Relaxed structures: Al0.125Ga0.875As/In0.125Al0.875P on GaAs(001)

Each layer is strained to the substrate's lattice, and an alloy is one quasirandom cell.

A superlattice of the two layers (Al24As24Ga20In4P24), relaxed in r2SCAN:
96
Lattice="7.9917 0 0 0 7.9917 0 0 0 33.0681" pbc="T T T"
Ga 0.022 4.014 0.72
Al 0.019 7.969 0.703
Ga 3.975 7.97 0.728
Ga 3.978 4.015 0.759
As 6.005 3.994 2.127
As 6.001 7.99 2.107
As 1.991 4.016 2.169
As 1.989 7.97 2.15
Ga 1.996 1.993 3.547
Al 5.996 1.99 3.53
Ga 5.997 5.996 3.533
Ga 1.996 5.998 3.579
As 4.002 1.997 4.948
As 7.986 1.995 4.951
As 4.007 5.993 4.962
As 7.982 5.996 4.965
Ga 3.998 0.002 6.367
Ga 7.99 0.002 6.368
Ga 3.998 3.993 6.367
Ga 7.989 3.993 6.367
As 5.996 0.001 7.776
As 1.998 3.996 7.775
As 5.993 3.994 7.779
As 1.996 7.991 7.772
Ga 1.994 1.996 9.183
Ga 5.996 1.996 9.184
Ga 1.994 5.995 9.185
Ga 5.997 5.995 9.186
As 3.997 1.989 10.583
As 7.989 1.993 10.601
As 0 5.999 10.605
As 3.995 6.004 10.588
Ga 3.997 0.003 12.013
Al 7.985 0.002 12.022
Ga 3.998 3.994 11.971
Ga 7.987 3.994 12.007
As 1.998 0.013 13.424
As 5.989 0.006 13.441
As 2.019 3.987 13.387
As 5.97 3.988 13.403
Ga 2.021 2.017 14.838
Al 5.967 2.013 14.846
Ga 2.02 5.98 14.792
Ga 5.966 5.976 14.826
As 7.99 2.102 16.204
As 0.018 5.895 16.161
As 3.994 2 16.304
As 3.971 5.994 16.26
Al 0.023 4.019 17.699
Al 3.974 4.017 17.701
In 0.025 7.974 17.683
Al 3.97 7.973 17.705
P 5.995 4.103 18.97
P 1.999 4.001 19.069
P 5.898 7.889 19.052
P 2.092 0 19.151
Al 2.013 2.013 20.429
In 5.98 2.017 20.415
Al 2.012 5.983 20.431
Al 5.979 5.98 20.423
P 7.991 5.994 21.741
P 0.095 1.998 21.821
P 3.9 2.006 21.846
P 3.997 5.982 21.765
Al 0.015 4.01 23.094
Al 3.983 4.009 23.099
Al 0.014 7.978 23.098
Al 3.982 7.976 23.103
P 5.995 0.001 24.41
P 2.009 4.006 24.41
P 5.984 3.994 24.387
P 1.997 7.982 24.433
Al 2.013 2.012 25.727
Al 5.98 2.012 25.723
Al 2.012 5.981 25.721
Al 5.979 5.98 25.717
P 0 2.093 27
P 0.009 5.898 26.974
P 3.997 1.996 27.08
P 3.984 5.994 27.055
Al 0.017 4.011 28.392
Al 3.984 4.01 28.39
In 0.021 7.977 28.405
Al 3.981 7.976 28.399
P 5.995 4.093 29.668
P 2.004 3.996 29.751
P 5.893 7.893 29.766
P 2.104 0.001 29.85
Al 2.02 2.02 31.122
In 5.976 2.022 31.125
Al 2.019 5.972 31.116
Al 5.976 5.969 31.118
P 0.005 5.988 32.418
P 0.103 2 32.51
P 3.994 5.97 32.459
P 3.897 2.016 32.551
